Relaxed surfaces of Bi4Te5Se (C2/m)

Miller indices refer to the conventional cell with roughly a = 19.5 Å, b = 4.4 Å, c = 8.7 Å, beta = 102.7°. A slab's termination, or an adsorbate's site, needn't be the most stable one. Unless it was free, the lattice is the bulk crystal's, which may come from another functional.

A (710) slab (20 Bi, 5 Se and 25 Te atoms), relaxed in r2SCAN+rVV10 with the first 24 atoms held:
50
Lattice="8.5834 0 0 -2.3037 17.8979 0 0 0 28.1368" pbc="T T F"
Bi 1.806 11.789 11.624
Te 1.855 17.007 11.794
Te 5.898 17.003 11.787
Bi -0.194 4.369 12.032
Se -0.316 9.774 12.507
Te 3.976 9.774 12.507
Bi -0.438 15.179 12.982
Te 2.054 2.545 13.228
Te 6.097 2.541 13.221
Bi 6.146 7.758 13.39
Bi 1.806 8.072 13.902
Te 1.855 13.29 14.072
Te 5.898 13.285 14.065
Bi 8.389 0.652 14.31
Se -0.316 6.056 14.785
Te 3.976 6.056 14.785
Bi -0.438 11.461 15.261
Te -0.25 16.726 15.506
Te 3.794 16.721 15.499
Bi 6.146 4.041 15.669
Bi 1.806 4.355 16.181
Te 5.898 9.568 16.343
Te 1.855 9.572 16.35
Bi 6.086 14.832 16.589
Te -0.353 6.579 7.183
Bi 1.477 4.716 8.381
Te 6.265 9.997 8.561
Te 8.099 2.825 9.519
Bi 1.763 15.199 9.533
Bi -0.373 8.061 9.665
Se -0.179 13.49 10.339
Te 3.994 13.64 10.57
Te 2.127 6.101 10.798
Bi 1.77 0.871 10.871
Te 6.153 6.312 10.856
Bi 6.179 11.343 11.058
Se -0.175 2.352 16.857
Te 3.964 2.521 17.329
Bi -0.306 7.905 17.605
Te 3.746 13.051 17.698
Te -0.276 12.949 17.853
Bi 6.1 0.203 18.028
Te 1.93 5.781 18.75
Bi 1.559 1.374 18.811
Bi 6.229 11.104 18.796
Te 1.599 16.547 19.179
Se 5.768 16.439 19.255
Bi 3.757 14.759 19.99
Te -0.41 9.214 20.111
Te 0.953 3.705 20.36

A (510) slab (16 Bi, 4 Se and 20 Te atoms), relaxed in r2SCAN+rVV10 with the first 14 atoms held:
40
Lattice="8.5834 0 0 -2.3037 14.3623 0 0 0 26.6938" pbc="T T F"
Bi 1.866 3.229 11.539
Se -0.316 12.18 11.927
Te 3.976 12.18 11.927
Bi -0.194 6.768 12.316
Te 4.158 1.537 12.915
Te 8.202 1.532 12.908
Bi 6.146 10.33 13.119
Bi 1.806 10.721 13.575
Te 2.054 5.157 13.786
Te 6.097 5.151 13.779
Bi -0.438 14.283 14.378
Se -0.316 8.871 14.766
Te 3.976 8.871 14.766
Bi -0.194 3.459 15.155
Te -0.339 8.22 7.174
Te 6.293 11.94 8.07
Bi 4.161 2.807 8.239
Te 6.135 0.631 8.664
Bi 1.588 6.588 8.669
Se 2.1 1.254 9.176
Bi -0.368 10.046 9.389
Te -0.373 4.843 10.015
Te 4.251 4.777 10.215
Bi 6.117 13.657 10.314
Bi 1.729 14.08 10.653
Te 6.145 8.516 10.834
Te 2.1 8.369 10.878
Te 5.852 12.682 15.816
Te 1.806 12.535 15.86
Bi 6.222 6.971 16.041
Bi 1.835 7.394 16.38
Te 6.005 1.911 16.478
Te 2.045 1.846 16.679
Bi -0.264 11.005 17.305
Se -0.428 5.435 17.518
Bi 0.084 0.101 18.025
Te 4.121 6.058 18.03
Bi 6.095 3.881 18.454
Te 1.659 9.111 18.624
Te -0.292 12.831 19.519

A (11-3) slab (40 Bi, 10 Se and 50 Te atoms), relaxed in r2SCAN+rVV10 with the first 34 atoms held:
100
Lattice="15.6449 0 0 -6.1731 18.7616 0 0 0 26.3841" pbc="T T F"
Te 10.168 3.494 11.344
Te 7.081 12.874 11.344
Bi 10.304 0.025 11.407
Bi 7.217 9.406 11.407
Te 7.19 6.546 11.671
Te 4.104 15.927 11.671
Te 7.29 0.372 12
Te 4.204 9.753 12
Te 4.304 3.579 12.329
Te 1.217 12.96 12.329
Bi 4.277 0.72 12.593
Bi 1.191 10.1 12.593
Te 1.327 6.632 12.656
Te -1.76 16.013 12.656
Bi 1.224 3.693 13.042
Bi -1.863 13.074 13.042
Se 1.291 0.465 13.192
Se -1.796 9.846 13.192
Bi -1.729 6.619 13.342
Bi -4.816 16 13.342
Te 13.813 3.68 13.728
Te 10.726 13.061 13.728
Bi 13.949 0.211 13.791
Bi 10.862 9.592 13.791
Te 10.836 6.733 14.055
Te 7.749 16.113 14.055
Te 10.936 0.558 14.384
Te 7.849 9.939 14.384
Te 7.949 3.765 14.713
Te 4.863 13.146 14.713
Bi 7.923 0.906 14.977
Te 4.972 6.818 15.04
Bi 4.836 10.287 14.977
Te 1.885 16.199 15.04
Te 0.154 0.131 7.171
Te 12.683 3.16 7.589
Te 9.609 12.442 7.557
Bi 12.979 0.302 7.875
Te 9.624 6.184 7.896
Te 6.602 15.613 7.909
Bi 9.311 9.641 7.987
Bi 9.492 3.24 8.484
Bi 6.41 12.701 8.466
Se 6.611 9.521 8.572
Se 9.601 0.076 8.666
Te 6.485 3.258 8.838
Bi 6.596 6.119 8.795
Te 3.454 12.627 8.817
Bi 3.505 15.517 8.798
Bi 0.67 18.46 9.097
Bi 3.489 8.959 9.204
Te 0.475 15.669 9.198
Te 3.488 6.203 9.278
Te 3.72 0.489 9.714
Te 0.651 10.109 9.656
Bi 0.798 0.48 9.937
Te 0.7 3.43 10.001
Te -2.389 12.649 9.956
Te 13.335 6.434 10.185
Te 10.29 15.796 10.265
Bi -2.228 9.784 10.446
Bi 13.344 3.489 10.574
Se 10.113 9.607 10.624
Bi 10.225 12.848 10.607
Se 13.217 0.242 10.663
Bi 7.261 15.847 10.943
Bi 10.34 6.442 10.963
Bi 4.799 3.869 15.421
Bi 1.705 13.226 15.441
Se 1.923 10.069 15.721
Se 5.026 0.705 15.76
Bi 1.796 6.823 15.81
Bi -1.258 16.225 15.777
Bi 1.723 0.528 15.938
Te -1.324 13.277 16.119
Te 1.805 3.877 16.199
Te -1.205 6.882 16.383
Bi -1.304 9.832 16.447
Te -4.289 16.424 16.428
Te 14.489 0.203 16.728
Te 11.42 9.822 16.67
Te 11.652 4.108 17.106
Bi 11.651 1.353 17.18
Te 8.491 13.404 17.186
Bi 8.297 10.613 17.287
Te 8.655 7.053 17.546
Bi 8.544 4.193 17.589
Bi 5.462 13.556 17.586
Te 5.513 16.446 17.567
Se 5.538 10.235 17.718
Se 8.528 0.791 17.812
Bi 5.647 7.072 17.9
Bi 2.557 16.372 17.918
Bi 5.828 0.67 18.397
Te 5.516 4.127 18.488
Bi 2.161 10.01 18.509
Te 2.364 13.46 18.475
Te 2.457 7.151 18.795
Te -0.642 16.631 18.827
Te -0.659 10.181 19.213

A (80-1) slab (40 Bi, 10 Se and 50 Te atoms), relaxed in r2SCAN+rVV10 with the first 34 atoms held:
100
Lattice="8.72 0 0 2.18 33.3672 0 0 0 26.4889" pbc="T T F"
Bi 2.18 3.741 11.313
Bi 6.54 3.741 11.313
Bi 4.36 14.89 11.735
Bi 8.72 14.89 11.735
Te 4.36 1.557 12.011
Te 8.72 1.557 12.011
Se 2.18 12.769 12.042
Se 6.54 12.769 12.042
Te 4.36 23.98 12.072
Te 8.72 23.98 12.072
Bi 4.36 10.648 12.348
Bi 8.72 10.648 12.348
Bi 2.18 21.796 12.77
Bi 6.54 21.796 12.77
Te 2.18 8.649 13.244
Te 6.54 8.649 13.244
Te 2.18 31.045 13.153
Te 6.54 31.045 13.153
Te 4.36 19.62 13.336
Te 8.72 19.62 13.336
Bi 4.36 28.869 13.719
Bi 8.72 28.869 13.719
Bi 4.36 6.65 14.141
Bi 8.72 6.65 14.141
Se 2.18 4.53 14.447
Se 6.54 4.53 14.447
Te 2.18 26.685 14.417
Te 6.54 26.685 14.417
Te 4.36 15.741 14.477
Te 8.72 15.741 14.477
Bi 4.36 2.409 14.754
Bi 8.72 2.409 14.754
Bi 2.18 13.557 15.176
Bi 6.54 13.557 15.176
Te 6.423 7.177 7.17
Se 9.66 28.655 7.468
Bi 3.308 27.556 7.829
Te 3.958 31.013 7.768
Te 2.21 24.725 7.95
Bi 4.473 5.047 8.032
Bi 8.673 5.584 8.031
Te 1.644 8.256 8.152
Te 6.659 3.114 8.429
Te 4.236 13.937 8.408
Te 8.79 13.999 8.42
Te 6.513 25.09 8.364
Te 2.111 2.843 8.586
Te 8.172 32.296 8.618
Bi 2.135 12.071 9.194
Bi 6.497 12.218 9.214
Bi 4.436 23.235 9.258
Bi 8.602 23.26 9.284
Bi 6.238 29.037 9.353
Te 8.311 9.456 9.532
Bi 10.128 30.293 9.573
Te 4.513 9.741 9.694
Se 2.166 20.79 9.77
Bi 5.638 31.935 9.976
Se 6.594 20.979 10.072
Te 2.203 16.703 10.426
Te 6.537 16.69 10.53
Bi 4.259 18.992 10.537
Bi 8.795 19.028 10.541
Te 3.935 27.743 10.668
Te 4.363 5.944 10.795
Te 8.541 27.936 10.919
Te 8.683 5.929 10.981
Te 8.757 11.369 15.508
Te 2.359 22.73 15.57
Te 4.357 11.355 15.694
Te 6.965 22.922 15.821
Bi 2.105 31.637 15.948
Te 2.183 0.609 15.959
Bi 6.641 31.674 15.952
Te 6.517 0.595 16.063
Se 4.306 29.686 16.417
Bi 5.262 18.73 16.513
Se 8.734 29.876 16.719
Te 4.207 7.558 16.795
Bi 9.492 20.373 16.916
Te 9.129 7.842 16.957
Bi 4.663 21.628 17.136
Bi 2.298 27.405 17.205
Bi 6.464 27.431 17.231
Bi 2.223 5.081 17.275
Bi 6.585 5.227 17.295
Te 6.609 14.456 17.903
Te 2.728 18.37 17.871
Te 8.65 3.3 18.069
Te 4.484 3.362 18.081
Te 2.061 14.184 18.06
Te 4.387 25.575 18.125
Te 7.076 9.042 18.337
Bi 8.767 11.715 18.458
Bi 4.247 12.252 18.457
Te 8.69 25.94 18.539
Te 6.942 19.652 18.721
Bi 7.592 23.11 18.66
Se 9.96 22.011 19.021
Te 2.297 10.121 19.319

A (110) slab (12 Bi, 3 Se and 15 Te atoms), relaxed in r2SCAN+rVV10 with the first 14 atoms held:
30
Lattice="8.5834 0 0 -2.3037 9.603 0 0 0 28.6384" pbc="T T F"
Te -0.182 5.03 11.476
Bi -0.134 7.826 12.128
Bi 4.11 8.411 12.264
Te 1.922 1.596 12.914
Te 6.462 1.604 12.916
Bi 2.11 4.479 13.586
Se 1.988 7.623 14.319
Te 6.28 7.623 14.319
Bi 4.17 1.165 15.052
Te -0.182 4.04 15.722
Te 4.357 4.048 15.724
Bi -0.134 6.836 16.374
Bi 4.11 7.421 16.51
Te 6.462 0.614 17.162
Te 0.08 6.308 7.145
Bi -0.146 8.883 8.254
Te 2.059 2.676 8.557
Bi 1.91 5.427 9.402
Te 6.225 8.015 10.035
Se 1.858 8.688 10.162
Bi 3.977 2.156 10.839
Te 4.326 5.036 11.531
Te 1.953 0.608 17.107
Bi 2.302 3.488 17.799
Se 2.118 6.559 18.476
Te 6.334 7.232 18.604
Bi 4.37 0.217 19.236
Te 4.22 2.968 20.082
Bi 4.122 6.364 20.385
Te 3.896 8.939 21.493

A (11-3) slab (20 Bi, 5 Se and 25 Te atoms), relaxed in r2SCAN+rVV10 with the first 19 atoms held:
50
Lattice="9.8755 0 0 4.8897 14.8611 0 0 0 26.055" pbc="T T F"
Se 13.764 12.712 10.807
Bi 6.975 11.767 10.957
Te 9.735 10.75 11.344
Bi 13.072 9.795 11.407
Te 5.904 8.876 11.671
Te 11.8 7.042 12
Te 7.821 5.207 12.329
Bi 10.529 4.288 12.593
Te 3.991 3.333 12.656
Bi 6.75 2.317 13.042
Se 9.837 1.371 13.192
Bi 3.048 0.426 13.342
Te 10.697 14.271 13.728
Bi 14.035 13.316 13.791
Te 6.867 12.397 14.055
Te 12.763 10.562 14.384
Te 8.784 8.728 14.713
Te 4.953 6.854 15.04
Bi 11.491 7.809 14.977
Te 9.767 0.204 7.199
Te 10.841 13.052 7.616
Te 6.985 11.159 7.92
Bi 13.647 12.454 7.988
Bi 9.723 10.055 8.473
Se 12.758 9.224 8.669
Te 8.752 7.188 8.794
Bi 6.065 8.193 8.783
Bi 2.267 6.503 9.048
Te 4.843 5.398 9.115
Te 10.944 3.538 9.801
Bi 9.535 0.963 9.944
Te 6.721 1.804 10.001
Te 7.878 14.681 10.312
Bi 10.685 13.769 10.589
Bi 7.715 5.759 15.432
Bi 3.937 3.868 15.769
Se 10.773 5.007 15.787
Bi 9.881 1.808 15.944
Te 6.709 2.929 16.218
Te 2.764 1.09 16.472
Te 14.233 13.836 16.766
Te 9.616 12.392 17.083
Bi 12.248 11.526 17.165
Bi 8.594 9.484 17.571
Te 5.865 10.415 17.554
Se 11.785 8.378 17.818
Bi 4.996 7.576 17.911
Bi 11.08 5.778 18.416
Te 7.726 6.548 18.49
Te 3.789 4.659 18.837

A (511) slab (20 Bi, 5 Se and 25 Te atoms), relaxed in r2SCAN+rVV10 with the first 25 atoms held:
50
Lattice="9.6272 0 0 2.8825 14.2575 0 0 0 28.9423" pbc="T T F"
Bi 12.225 13.316 11.503
Bi 8.329 3.214 11.773
Se 9.346 12.377 11.921
Bi 7.48 7.283 12.07
Te 5.338 2.472 12.33
Bi 6.467 11.439 12.339
Te 4.449 6.638 12.708
Te 3.545 10.91 13.196
Te 9.385 0.925 13.685
Te 8.496 5.092 14.063
Bi 10.25 10.382 14.053
Bi 6.355 0.28 14.323
Se 7.371 9.443 14.471
Bi 5.505 4.349 14.62
Bi 4.492 8.505 14.889
Te 6.246 13.795 14.88
Te 2.474 3.704 15.258
Te 11.197 7.976 15.746
Te 10.293 12.249 16.235
Te 6.522 2.158 16.613
Bi 8.275 7.448 16.603
Bi 7.263 11.603 16.872
Se 5.397 6.509 17.021
Bi 3.531 1.415 17.17
Bi 2.518 5.571 17.439
Te 9.372 8.405 7.185
Te 8.718 12.55 7.528
Te 4.652 2.507 8.208
Bi 1.986 1.901 9.128
Bi 10.039 6.304 9.118
Bi 9.274 10.305 9.316
Bi 5.699 0.209 9.671
Se 8.387 1.024 9.665
Te 7.278 5.424 9.755
Te 6.48 9.568 10.111
Te 5.354 13.351 10.157
Te 1.746 3.786 11.222
Te 10.468 7.877 11.494
Te 4.225 10.995 17.608
Te 0.468 0.877 17.728
Te 9.317 5.501 18.891
Te 8.25 9.295 18.878
Bi 6.283 4.707 18.999
Te 7.463 13.461 19.2
Se 3.324 3.535 19.408
Bi 5.433 8.742 19.595
Bi 0.739 2.778 19.743
Bi 4.715 12.66 19.906
Te 5.944 6.269 21.294
Te 5.381 10.528 21.819

A (100) slab (16 Bi, 4 Se and 20 Te atoms), relaxed in r2SCAN+rVV10 with the first 20 atoms held:
40
Lattice="8.5834 0 0 0 8.72 0 0 0 33.1647" pbc="T T F"
Te 4.357 0 13.419
Te 8.401 0 13.411
Bi 2.11 2.18 13.353
Te 4.357 4.36 13.419
Te 8.401 4.36 13.411
Bi 2.11 6.54 13.353
Bi 8.45 0 16.282
Bi 8.45 4.36 16.282
Se 1.988 2.18 16.582
Te 6.28 2.18 16.582
Se 1.988 6.54 16.582
Te 6.28 6.54 16.582
Bi 4.11 0 16.882
Bi 4.11 4.36 16.882
Te 8.202 0 19.745
Te 8.202 4.36 19.745
Te 4.158 0 19.754
Bi 1.866 2.18 19.812
Te 4.158 4.36 19.754
Bi 1.866 6.54 19.812
Te 0.062 0 7.411
Se 4.584 0 7.376
Bi 6.508 1.925 7.702
Bi 6.508 6.795 7.702
Te 1.95 2.188 10.388
Te 1.95 6.532 10.388
Bi 4.141 0 10.466
Te 6.509 2.135 10.538
Bi 4.199 4.36 10.533
Te 6.509 6.585 10.538
Te 6.05 2.135 22.627
Bi 8.36 4.36 22.632
Te 6.05 6.585 22.627
Bi 8.418 0 22.699
Te 2.025 2.188 22.776
Te 2.025 6.532 22.776
Bi 6.052 1.925 25.462
Bi 6.052 6.795 25.462
Te 3.914 0 25.754
Se 7.975 0 25.788

A (40-1) slab (24 Bi, 6 Se and 30 Te atoms), relaxed in r2SCAN+rVV10 with the first 22 atoms held:
60
Lattice="8.72 0 0 2.18 17.5606 0 0 0 28.1738" pbc="T T F"
Te 2.18 10.296 11.801
Te 6.54 10.296 11.801
Bi 2.18 15.545 12.314
Bi 6.54 15.545 12.314
Te 4.36 3.138 12.559
Te 8.72 3.138 12.559
Bi 4.36 8.619 13.211
Bi 8.72 8.619 13.211
Te 4.36 13.607 13.455
Te 8.72 13.607 13.455
Se 2.18 6.663 14.087
Se 6.54 6.663 14.087
Te 2.18 17.28 14.719
Te 6.54 17.28 14.719
Bi 4.36 4.708 14.963
Bi 8.72 4.708 14.963
Te 4.36 10.189 15.615
Te 8.72 10.189 15.615
Bi 4.36 15.342 15.86
Bi 8.72 15.342 15.86
Te 2.18 3.031 16.373
Te 6.54 3.031 16.373
Te 8.721 0.204 7.374
Te 7.862 10.61 7.768
Te 5.107 10.675 7.798
Bi 8.715 4.817 7.931
Bi 4.37 4.979 7.99
Bi 4.158 16.025 8.633
Bi 8.909 16.039 8.635
Te 2.23 3.191 9.01
Te 6.494 3.182 9.017
Se 2.172 14.155 9.404
Se 6.549 13.899 9.74
Te 8.718 6.853 9.925
Te 4.362 6.947 10.045
Bi 8.555 12.013 10.214
Bi 4.502 12.061 10.291
Te 4.362 17.496 11.075
Te 8.721 17.503 11.079
Bi 2.183 5.088 11.456
Bi 6.538 5.075 11.47
Bi 6.537 8.239 16.718
Bi 2.182 8.252 16.704
Te 2.179 13.385 17.095
Te 6.538 13.392 17.099
Bi 4.218 1.266 17.883
Bi 0.165 1.314 17.96
Te 4.358 6.38 18.129
Te 8.722 6.474 18.249
Se 4.351 16.988 18.434
Se 8.729 16.733 18.77
Te 2.226 10.145 19.157
Te 6.49 10.136 19.164
Bi 1.991 14.848 19.538
Bi 6.742 14.863 19.54
Bi 4.35 8.348 20.184
Bi 8.725 8.51 20.242
Te 0.858 2.717 20.406
Te 3.613 2.652 20.376
Te 8.719 13.123 20.799

A (31-1) slab (12 Bi, 3 Se and 15 Te atoms), relaxed in r2SCAN+rVV10 with the first 10 atoms held:
30
Lattice="9.6272 0 0 4.6115 10.5065 0 0 0 24.1744" pbc="T T F"
Te 11.538 8.18 10.69
Bi 0.947 1.066 11.035
Te 4.774 5.042 11.184
Bi 8.546 8.543 11.545
Te 7.653 1.771 11.754
Bi 11.37 5.506 11.964
Te 5.516 9.007 12.324
Bi 4.731 2.476 12.473
Te 8.379 5.869 12.818
Se 1.852 2.657 13.484
Te 3.898 6.344 7.028
Te 6.776 3.334 7.585
Bi 7.399 9.993 7.712
Bi 10.815 6.819 8.143
Bi 3.976 3.934 8.55
Te 7.522 7.353 8.617
Te 4.578 10.031 8.649
Bi 6.837 0.933 9.048
Te 10.339 4.217 9.295
Se 3.783 0.778 9.911
Te 9.516 9.922 13.99
Te 12.462 6.624 14.641
Bi 8.416 2.62 14.769
Te 5.671 3.699 14.959
Bi 6.335 10.077 15.002
Bi 9.181 7.141 15.343
Bi 2.375 4.074 15.81
Te 8.6 0.134 16.138
Te 6.461 7.586 16.398
Se 9.363 4.464 16.632

A (31-3) slab (20 Bi, 5 Se and 25 Te atoms), relaxed in r2SCAN+rVV10 with the first 18 atoms held:
50
Lattice="11.6424 0 0 -2.5963 12.7644 0 0 0 26.0869" pbc="T T F"
Te 4.854 12.075 11.221
Te 6.641 3.422 11.329
Se 5.748 7.748 11.275
Bi 4.344 5.082 11.791
Bi 3.129 9.522 11.94
Te 0.789 11.307 12.304
Te 2.449 2.732 12.453
Te 1.513 6.922 12.601
Bi -0.827 8.707 12.965
Bi 0.554 0.382 13.114
Te 9.9 2.042 13.576
Se 8.197 10.48 13.63
Te 9.09 6.154 13.684
Bi 6.793 7.814 14.147
Bi 5.579 12.254 14.295
Te 5.834 1.274 14.659
Te 4.898 5.464 14.808
Te 3.963 9.654 14.956
Te 7.823 5.778 7.53
Bi 9.854 3.764 7.583
Te 6.563 10.153 7.732
Te 8.248 1.394 7.867
Bi 5.994 3.104 8.467
Bi 5.035 7.833 8.558
Te 4.261 0.721 8.864
Te 2.513 9.247 8.856
Se 3.315 4.966 9.087
Bi 2.113 2.454 9.512
Bi 0.859 6.779 9.723
Te -1.564 8.575 9.927
Te 11.426 0.276 10.274
Te 10.665 4.165 10.398
Bi 7.25 10.557 10.509
Bi 8.433 6.089 10.659
Bi 1.537 11.375 15.374
Bi 2.821 3.326 15.627
Te -0.173 8.896 15.998
Se 1.711 0.54 16.089
Bi 8.955 10.504 16.305
Te 0.598 4.877 16.359
Bi 10.484 2.378 16.49
Te 7.738 7.854 16.973
Te 8.194 3.986 17.181
Te 6.451 12.347 17.296
Bi 6.626 1.503 17.479
Bi 5.117 6.331 17.777
Se 4.165 3.084 18.145
Te 3.011 7.888 18.237
Te 2.093 11.641 18.475
Bi 2.679 0.832 18.642
